Relaxed structures from a DFT study of an O vacancy near the interface of amorphous Al2O3 on amorphous In3GaZn2O8

They can include metastable forms and reference structures, such as a clean host or a free molecule. Learned potentials proposed many of the starting structures, and made any amorphous part.

A periodic cell (Al104Ga20In60O315Zn40), relaxed in HSE06:
539
Lattice="11 11 0 -11 11 0 0 0 26.1985" pbc="T T T"
O 0.745 4.81 0.022
O -3.47 9.538 0.218
O 0.296 10.095 0.2
O 0.289 21.014 0.194
O 7.513 9.307 0.299
In -2.694 14.546 0.255
In -2.814 3.506 0.433
O 5.547 6.943 0.637
O -5.437 7.252 0.598
Zn 6.912 11.115 0.743
In 2.615 14.801 0.667
Zn -4.168 11.261 0.793
Zn 3.555 11.347 0.762
Zn -7.429 11.457 0.758
In 2.765 4.113 0.865
Ga -5.247 5.38 1.005
In 3.323 6.936 0.968
O -2.017 5.243 1.106
In -7.472 7.577 1.127
O 1.263 7.755 1.114
In -1.626 9.243 1.052
O 5.996 14.156 1.096
In -1.6 19.998 1.087
In -0.208 6.25 1.245
O -5.088 14.448 1.192
O -2.84 16.356 1.181
O 1.378 18.777 1.161
Ga -4.699 16.365 1.29
O 3.884 16.281 1.404
Zn 0.124 2.369 1.514
Zn 0.191 13.426 1.612
In 0.274 17.08 1.57
O -1.754 2.277 1.684
O -7.672 9.732 1.717
O -1.665 13.571 1.7
O 3.24 9.749 1.753
Zn -9.615 9.8 1.926
O -7.583 13.09 1.888
O 3.298 13.068 1.898
Zn 1.356 9.644 1.953
O 1.076 15.088 2.294
O -1.614 7.611 2.353
O 5.919 11.066 2.407
O -1.323 18.321 2.372
O 1.321 3.486 2.538
O -5.115 11.212 2.475
O -10.091 11.727 2.546
O 8.906 10.393 2.592
O -2.118 10.649 2.555
O 0.898 11.845 2.597
In 5.41 13.055 2.726
O -4.588 5.662 2.788
In -5.644 13.227 2.795
Zn -2.629 5.71 2.875
O 3.799 7.189 3.01
Zn -2.53 16.779 3.065
O -6.957 7.349 3.174
O -4.623 16.794 3.151
Ga -8.72 12.79 3.395
Zn 4.278 16.117 3.4
Zn -2.071 2.664 3.52
O 0.468 6.439 3.492
In 4.242 9.364 3.492
Ga -0.623 11.121 3.505
Ga 10.374 11.062 3.476
Ga 2.424 12.526 3.493
Zn -2.071 13.75 3.543
O 0.24 9.448 3.615
In -6.712 9.611 3.575
Zn 4.386 5.384 3.732
O 0.742 17.532 3.715
O 0.3 20.418 3.656
O 7.209 12.916 3.926
O -3.813 13.078 3.935
O -1.579 4.457 4.036
Ga -0.84 7.731 4.061
O 4.77 14.397 4.128
O -1.45 15.509 4.134
Ga -0.647 18.759 4.143
Zn 2.211 7.073 4.161
O -4.859 9.039 4.238
In 7.28 10.684 4.162
In -3.713 10.791 4.157
In 0.646 4.42 4.31
O 6.079 8.969 4.296
O 3.577 11.317 4.274
O -7.499 11.489 4.258
O -6.25 14.575 4.262
In 0.769 15.456 4.367
Zn 2.52 18.11 4.37
O -0.934 1.435 4.603
In -4.666 6.997 4.565
O -0.969 12.486 4.63
O 2.828 16.248 4.836
O 2.652 5.326 4.895
In 6.561 7.042 4.872
O -2.514 7.115 4.909
O 1.815 13.577 4.892
O -2.337 18.206 4.921
O 1.789 2.593 5.009
O 2.904 8.635 5.153
O -7.98 8.773 5.252
Zn 1.169 9.449 5.378
Zn 1.26 20.536 5.391
O -2.184 10.172 5.601
O 8.83 10.156 5.62
In 6.323 13.865 5.578
O -4.18 4.991 5.656
In -4.654 13.936 5.651
O -0.205 8.067 5.833
O -3.996 16.058 5.843
O -0.071 19.118 5.947
Zn 4.373 11.499 6.018
O 6.391 11.512 6.003
Zn -6.678 11.592 6.01
O -4.628 11.579 5.987
In -2.074 4.958 6.052
In 3.096 3.893 6.245
In -1.899 15.837 6.206
O 0.07 4.86 6.273
O 5.075 6.842 6.29
O -5.817 6.977 6.308
In 3.126 14.886 6.289
O 0.278 15.846 6.361
In -1.802 12.022 6.517
In 9.174 12.041 6.481
Zn 1.193 12.577 6.525
Zn 1.184 1.588 6.576
O 4.54 13.39 6.612
O -2.884 2.939 6.741
O -6.453 13.451 6.656
In -2.156 8.393 6.801
O -2.853 13.921 6.792
O 1.104 10.64 6.853
O -9.814 10.664 6.904
In -1.999 19.421 6.878
Zn 0.351 6.572 7.032
In 3.825 8.231 7.073
In -7.057 8.333 7.146
Zn 0.466 17.588 7.098
Zn -5.144 5.457 7.297
O -0.379 13.117 7.442
Zn -5.14 16.432 7.392
O -0.404 2.025 7.521
O -1.706 6.423 7.606
O 4.332 10.246 7.553
O -6.659 10.366 7.603
O -1.57 17.386 7.652
O 2.128 2.842 7.809
O 1.75 7.759 7.838
O 2.162 13.76 7.786
O 7.187 8.657 7.869
O 1.854 18.782 7.889
O -3.831 8.776 7.966
In 6.471 10.712 7.972
In -4.548 10.798 7.99
O 4.172 15.703 8.091
O 4.173 4.716 8.154
Ga 0.917 9.467 8.231
Ga 0.966 20.466 8.238
O 8.382 11.516 8.401
O -2.613 11.564 8.421
In -6.986 13.546 8.73
In 4.047 13.489 8.706
O -0.824 9.128 8.793
In 7.787 13.758 8.838
O -0.79 20.11 8.779
O -4.185 4.799 8.912
O 5.983 12.676 8.94
In -3.209 13.769 8.893
O -5.031 12.723 8.955
O -4.143 15.808 8.986
In 0.368 3.009 9.13
In 0.395 13.977 9.121
Zn -2.383 5.592 9.236
O 4.356 7.987 9.174
O -6.602 8.081 9.242
Zn -2.324 16.58 9.272
O -1.574 3.842 9.71
O -1.534 14.821 9.728
Zn 2.261 7.494 9.8
In 6.554 8.077 9.774
O 1.852 9.618 9.818
In 3.997 10.048 9.82
Zn 2.292 18.533 9.836
In -4.438 8.174 9.874
O -9.158 9.655 9.857
In -7.016 10.129 9.879
O 3.345 12.001 9.979
O -7.717 12.071 10.008
In 4.821 16.203 10.046
In 4.791 5.201 10.108
O 6.113 10.094 10.102
O -4.901 10.203 10.195
In -1.72 11.082 10.216
In 9.258 11.102 10.215
Ga -0.861 8.049 10.34
O -0.063 12.241 10.279
Ga -0.85 19.06 10.35
O -0.123 1.313 10.364
O 1.792 3.77 10.425
O -2.511 7.195 10.4
O 1.804 14.776 10.4
O -2.497 18.198 10.394
O 0.512 6.907 10.627
O 0.529 17.928 10.641
Zn -9.471 11.443 10.679
Zn 1.595 11.415 10.664
O 4.602 14.255 10.714
O -6.393 14.252 10.756
Zn -5.038 12.629 10.947
O -3.012 12.677 10.911
Zn 5.95 12.66 10.94
O 7.962 12.686 10.894
O 3.209 17.32 11.046
O 3.189 6.334 11.074
O -5.005 6.522 11.121
O 5.991 6.537 11.133
O -1.17 9.504 11.528
O -1.163 20.523 11.519
Ga -8.036 13.807 11.589
Ga 2.971 13.84 11.583
In 1.401 16.347 11.847
In -1.798 2.985 11.882
In 1.398 5.338 11.864
In -1.805 13.996 11.907
O -7.274 9.541 12.027
O 3.716 9.542 12.012
Zn -3.163 6.418 12.151
Zn -3.167 17.445 12.152
In -6.528 7.486 12.29
In 4.47 7.502 12.298
O -8.906 12.341 12.328
O 2.108 12.366 12.3
O -0.179 4.012 12.443
O -0.157 14.999 12.435
O -3.067 4.555 12.624
O -3.066 15.574 12.613
O -4.781 8.538 12.728
O -5.65 12.217 12.709
O 5.352 12.224 12.703
O 6.199 8.556 12.761
Zn -5.483 10.329 12.817
Zn 5.491 10.339 12.837
O 2.886 4.138 12.861
O 2.897 15.163 12.852
O -0.987 1.418 13.316
Ga -1.098 8.967 13.313
O -0.969 12.419 13.303
Ga -1.09 19.985 13.309
O -2.323 7.584 13.516
O -2.32 18.607 13.505
Ga 0.831 1.454 13.615
Ga 0.85 12.463 13.598
In 2.45 9.441 13.659
In -8.539 9.461 13.667
O 0.614 19.407 13.743
O 0.605 8.394 13.755
O 0.861 5.687 14.012
O 3.39 7.526 14.013
O 0.866 16.698 13.995
O 3.406 18.538 14.012
Al -0.06 4.23 14.168
Ga 5.901 13.041 14.227
Ga -5.098 13.05 14.218
Al -0.042 15.234 14.159
Al -3.49 4.221 14.303
O -5.326 14.891 14.257
O 5.671 14.884 14.262
Al -3.489 15.229 14.289
Zn 3.839 4.481 14.392
O -3.287 13.427 14.447
Zn 3.846 15.485 14.393
O 7.703 13.423 14.477
In -3.892 8.502 14.608
In 7.118 8.53 14.612
O -9.656 10.968 14.578
O 1.358 10.972 14.556
O 0.925 2.897 14.749
O -4.653 10.45 14.694
O 6.349 10.48 14.701
O 0.944 13.901 14.74
O -1.589 9.945 14.827
O 9.413 9.948 14.831
Al 0.734 18.108 14.948
Al 0.728 7.097 14.963
O -1.561 15.505 15.025
O -1.568 4.499 15.053
In -1.856 12.092 15.208
In 9.136 12.092 15.223
O -3.735 5.703 15.377
O -3.729 16.709 15.36
O -7.948 9.388 15.734
O 3.045 9.379 15.729
O 4.037 5.773 15.921
O -0.814 7.264 15.871
Al -7.374 7.639 15.861
Al 3.62 7.63 15.859
O -5.747 12.579 15.938
O 4.04 16.779 15.922
Al -2.035 16.976 15.943
O -0.809 18.27 15.857
Al -2.043 5.973 15.967
O -5.391 7.685 15.964
O 5.605 7.687 15.953
O 5.243 12.584 15.951
O 1.903 6.875 16.225
O 1.908 17.886 16.212
O 3.003 3.533 16.291
Al -1.251 8.974 16.308
Al -9.187 10.536 16.28
Al 1.815 10.537 16.264
Al -4.854 11.067 16.305
Al 6.142 11.078 16.32
O 3.006 14.54 16.295
Al -1.245 19.975 16.311
Al -5.245 5.864 16.416
Al 5.758 5.864 16.397
Al 1.209 2.652 16.508
Al 1.222 13.658 16.504
O -2.937 8.486 16.63
O 8.065 8.491 16.623
O -0.627 2.078 16.693
Al 2.365 5.194 16.715
O -0.618 13.082 16.677
Al 2.368 16.207 16.707
O -3.172 11.419 16.788
O 7.824 11.418 16.804
O 0.273 9.736 16.929
O -8.967 12.155 16.897
O 2.046 12.155 16.881
O 0.275 20.734 16.943
Al -6.464 13.878 16.959
Al 4.533 13.882 16.972
O 0.642 15.332 17.038
O 0.637 4.321 17.052
O -5.27 15.192 17.224
O 5.724 15.195 17.244
Al -1.234 3.594 17.402
O -5.513 9.857 17.406
O 5.48 9.853 17.402
Al -1.225 14.598 17.389
O -2.121 5.177 17.548
Al -4.476 8.287 17.504
Al 6.523 8.285 17.489
O -2.112 16.177 17.52
O -2.962 13.905 17.82
O 8.029 13.905 17.839
O -7.168 7.768 17.873
O 3.825 7.753 17.87
O -4.39 6.422 17.982
O -4.381 17.424 17.955
Al -3.744 4.476 18.128
Al -3.734 15.478 18.098
O -8.428 10.275 18.224
O 2.571 10.272 18.211
Al -6.931 9.422 18.348
Al 4.059 9.409 18.333
Al -3.095 12.252 18.339
Al 7.9 12.251 18.355
O -6.811 13.045 18.45
O 2.521 5.311 18.468
O 4.189 13.051 18.468
O 2.527 16.328 18.457
Al 0.812 9.638 18.664
Al -8.475 12.152 18.724
Al 2.527 12.151 18.709
Al 0.815 20.644 18.684
O 1.413 2.592 18.835
O 1.416 13.597 18.802
Al 2.671 6.975 18.955
Al 2.687 17.986 18.96
Al 1.072 4.387 19.097
Al 1.087 15.396 19.083
O -0.816 3.514 19.194
O 1.296 8.021 19.16
O 6.802 8.565 19.24
O -4.542 11.632 19.16
O 6.447 11.635 19.165
O -0.812 14.517 19.179
O 1.303 19.021 19.163
O -4.2 8.565 19.258
O -0.872 9.116 19.27
O -0.874 20.114 19.267
O -1.685 11.912 19.36
O 9.306 11.905 19.373
O 0.009 5.779 19.453
O 0.769 11.231 19.544
Al -0.127 12.879 19.532
O 0.017 16.775 19.456
Al -0.134 1.871 19.553
O -10.239 11.23 19.575
Al -3.813 6.835 19.708
Al -3.808 17.834 19.681
O -3.515 15.777 19.849
O -3.524 4.767 19.885
Al -0.363 7.463 19.916
Al -0.362 18.463 19.905
Al -1.59 5.063 19.969
Al -5.945 12.564 19.954
Al 5.054 12.576 19.979
Al -1.584 16.058 19.971
O -2.099 17.829 20.044
O -2.103 6.833 20.055
O -6.49 9.401 20.14
O 4.493 9.383 20.125
Al -4.646 10.031 20.294
Al 6.34 10.018 20.275
Al -1.545 10.382 20.253
Al 9.44 10.369 20.256
O -7.65 11.901 20.393
O 3.316 11.909 20.401
O 3.368 6.806 20.563
O 3.414 17.814 20.556
O 5.871 6.422 20.817
O 1.765 4.347 20.936
O -5.095 6.42 20.886
O -5.114 13.887 20.918
O 1.827 15.347 20.899
O 5.882 13.857 20.996
O -3.049 10.247 21.068
O 7.929 10.226 21.063
O 0.386 1.925 21.295
Al -6.197 7.804 21.302
Al 4.776 7.79 21.278
O 0.432 12.93 21.267
Al -4.895 15.682 21.269
Al 6.11 15.662 21.337
Al 0.941 11.215 21.434
O -5.43 11.416 21.393
O 5.527 11.39 21.374
O 2.056 9.845 21.548
O -8.97 9.853 21.535
Al -7.25 10.503 21.484
Al 3.77 10.509 21.466
Al -10.105 11.21 21.49
O -1.184 4.643 21.647
O 0.129 7.45 21.629
O -1.157 15.616 21.637
O 0.125 18.46 21.613
Al 2.898 5.514 21.66
O -0.603 10.436 21.715
O 10.36 10.4 21.734
Al 2.922 16.533 21.654
O 6.111 8.804 21.948
O -4.857 8.828 21.959
Al 1.291 3.13 22.123
Al 1.363 14.124 22.078
O 4.321 4.585 22.202
O 4.327 15.602 22.236
Al 6.476 12.675 22.332
Al -4.548 12.781 22.259
Al 1.674 8.167 22.39
Al 1.663 19.192 22.38
Al 0.072 5.775 22.54
Al 0.094 16.787 22.506
O -7.409 8.34 22.566
O 3.583 8.267 22.587
Al -3.472 9.595 22.647
Al 7.492 9.578 22.643
O 8.13 13.3 22.714
O -3.824 15.901 22.717
O -3.858 4.881 22.846
O 1.844 6.317 22.83
O -2.895 13.313 22.766
O 1.863 17.355 22.796
Al -2.217 4.14 23.002
O -8.314 13.44 23.012
O 2.743 13.4 22.989
Al -2.208 15.129 22.994
O 3.946 10.891 23.286
O -7.071 10.957 23.275
O 0.698 15.099 23.343
O 0.588 4.078 23.398
O -2.035 8.939 23.444
Al -0.559 10.034 23.408
O -10.03 11.424 23.41
O 0.97 11.432 23.418
Al -0.641 20.954 23.413
O 6.936 11.051 23.55
Al -6.924 14.411 23.521
Al 4.109 14.396 23.515
O -2.108 19.87 23.469
O -3.966 11.078 23.613
O -1.262 5.925 23.742
O -5.522 13.317 23.651
O 5.55 13.393 23.703
O -1.215 16.919 23.714
O 0.717 8.833 23.861
Al 2.616 11.843 23.855
Al -8.408 11.883 23.877
O 0.685 19.812 23.858
O 4.963 6.413 24.085
O -6.03 6.527 24.057
Al -4.502 5.819 24.229
Al 4.082 7.863 24.209
Al -6.901 7.989 24.203
Al -2.642 12.32 24.246
Al -4.514 16.671 24.181
Al 5.356 10.722 24.349
Al -5.646 10.924 24.339
Al 8.561 12.554 24.282
Al -1.809 7.425 24.383
Al -1.825 18.357 24.417
O 9.765 11.274 24.529
O -1.72 3.377 24.623
O -1.208 11.326 24.556
O -1.615 14.484 24.618
O -3.506 7.197 24.79
O -5.677 9.199 24.808
O -3.508 18.012 24.835
O 5.327 9.026 24.86
Al 0.102 14.849 24.948
Al 0.032 3.756 25.018
Al 0.481 0.514 25.313
O 2.759 7.965 25.346
Al 0.499 11.617 25.334
O -7.057 14.442 25.291
O 3.964 14.371 25.299
O -4.395 15.326 25.27
O 2.779 19.059 25.343
O -8.705 11.521 25.53
O 2.312 11.568 25.52
O -4.448 4.703 25.595
Al 0.994 8.452 25.616
O 7.436 12.748 25.646
Al 5.642 13.512 25.584
Al -5.349 13.754 25.577
Al 0.983 19.398 25.618
O -3.543 12.765 25.714
O 0.343 2.199 25.78
O -0.801 7.787 25.787
Al 6.468 8.067 25.838
Al -4.497 8.293 25.777
O 5.153 11.708 25.817
O -5.84 11.866 25.838
O 0.495 13.338 25.837
O -0.773 18.708 25.794
O 0.892 15.971 26.058
